Relaxed crystal structures

K2MgGeO4 (I-4), relaxed in r2SCAN+U:
{"group": "I-4", "cell": {"a": 5.665, "c": 7.697}, "sites": [["Mg", "2a", 0, 0, 0], ["Ge", "2c", 0, 0.5, 0.25], ["K", "2b", 0, 0, 0.5], ["K", "2d", 0, 0.5, 0.75], ["O", "8g", 0.1248, 0.2706, 0.126]]}

CsNiO2 (Cmce), relaxed in PBE+U:
{"group": "Cmce", "cell": {"a": 6.032, "b": 12.73, "c": 8.277}, "sites": [["Cs", "8f", 0, 0.3352, 0.0691], ["Ni", "8f", 0, 0.0476, 0.1435], ["O", "8f", 0, 0.095, 0.9249], ["O", "8e", 0.25, 0.0939, 0.25]]}

MgNiFeO4 (Imma), relaxed in r2SCAN+U:
{"group": "Imma", "cell": {"a": 5.951, "b": 5.887, "c": 8.047}, "sites": [["Fe", "4e", 0, 0.25, 0.8876], ["Mg", "4b", 0, 0, 0.5], ["Ni", "4c", 0.25, 0.25, 0.25], ["O", "8h", 0, 0.0158, 0.2466], ["O", "8i", 0.2639, 0.25, 0.0183]]}

MgNiFeO4 (C2/m), relaxed in r2SCAN+U:
{"group": "C2/m", "cell": {"a": 10.205, "b": 5.92, "c": 5.912, "beta": 125.37}, "sites": [["Ni", "2a", 0, 0, 0], ["Ni", "2c", 0, 0, 0.5], ["Fe", "4f", 0.25, 0.25, 0.5], ["Mg", "4i", 0.6263, 0, 0.873], ["O", "8j", 0.0079, 0.2216, 0.274], ["O", "4i", 0.7735, 0, 0.7596], ["O", "4i", 0.7448, 0, 0.2714]]}

CuMg2NiO4 (P2/m), relaxed in r2SCAN+U:
{"group": "P2/m", "cell": {"a": 5.791, "b": 2.917, "c": 5.319, "beta": 123.35}, "sites": [["Cu", "1a", 0, 0, 0], ["Mg", "1d", 0.5, 0, 0], ["Ni", "1f", 0, 0.5, 0.5], ["Mg", "1h", 0.5, 0.5, 0.5], ["O", "2n", 0.2385, 0.5, 1.0012], ["O", "2m", 0.273, 0, 0.5417]]}

CuMg3NiO5 (Cm), relaxed in r2SCAN+U:
{"group": "Cm", "cell": {"a": 9.808, "b": 2.933, "c": 7.264, "beta": 117}, "sites": [["Cu", "2a", 0, 0, 0], ["Ni", "2a", 0.7995, 0, 0.2067], ["Mg", "2a", 0.2015, 0, 0.8007], ["Mg", "2a", 0.3958, 0, 0.5996], ["Mg", "2a", 0.5979, 0, 0.3982], ["O", "2a", 0.5986, 0, 0.9052], ["O", "2a", 0.4011, 0, 0.0976], ["O", "2a", 0.2078, 0, 0.3121], ["O", "2a", 0.7883, 0, 0.6889], ["O", "2a", -0.0014, 0, 0.5016]]}

NiFe2O4 (R3m), relaxed in r2SCAN+U:
{"group": "R3m", "cell": {"a": 5.934, "c": 14.592}, "sites": [["Ni", "3a", 0, 0, 0], ["Ni", "3a", 0, 0, 0.373], ["Fe", "3a", 0, 0, 0.6206], ["Fe", "9b", 0.1682, 0.8318, 0.8305], ["O", "3a", 0, 0, 0.2376], ["O", "3a", 0, 0, 0.753], ["O", "9b", 0.1571, 0.8429, 0.0884], ["O", "9b", 0.1746, 0.8254, 0.578]]}

Mg2NiRhO6 (R3), relaxed in r2SCAN+U:
{"group": "R3", "cell": {"a": 5.069, "c": 13.531}, "sites": [["Mg", "3a", 0, 0, 0.356], ["Ni", "3a", 0, 0, 0.6488], ["Mg", "3a", 0, 0, 0.8565], ["Rh", "3a", 0, 0, 0.1525], ["O", "9b", 0.2914, -0.0144, 0.2476], ["O", "9b", 0.6795, 0.9733, 0.7498]]}

Mg2NiIrO6 (P-1), relaxed in r2SCAN+U:
{"group": "P-1", "cell": {"a": 5.957, "b": 5.963, "c": 6.053, "alpha": 91.54, "beta": 90.92, "gamma": 90.61}, "sites": [["Ir", "1a", 0, 0, 0], ["Ir", "1h", 0.5, 0.5, 0.5], ["Ni", "2i", 0.255, 0.4324, 0.9411], ["Mg", "2i", 0.9381, 0.2483, 0.4336], ["Mg", "2i", 0.4336, 0.9424, 0.2513], ["O", "2i", 0.4276, 0.5701, 0.1985], ["O", "2i", 0.1984, 0.4178, 0.5734], ["O", "2i", 0.5821, 0.1957, 0.4263], ["O", "2i", 0.3053, 0.1007, 0.9571], ["O", "2i", 0.9443, 0.3036, 0.0931], ["O", "2i", 0.091, 0.9547, 0.3012]]}
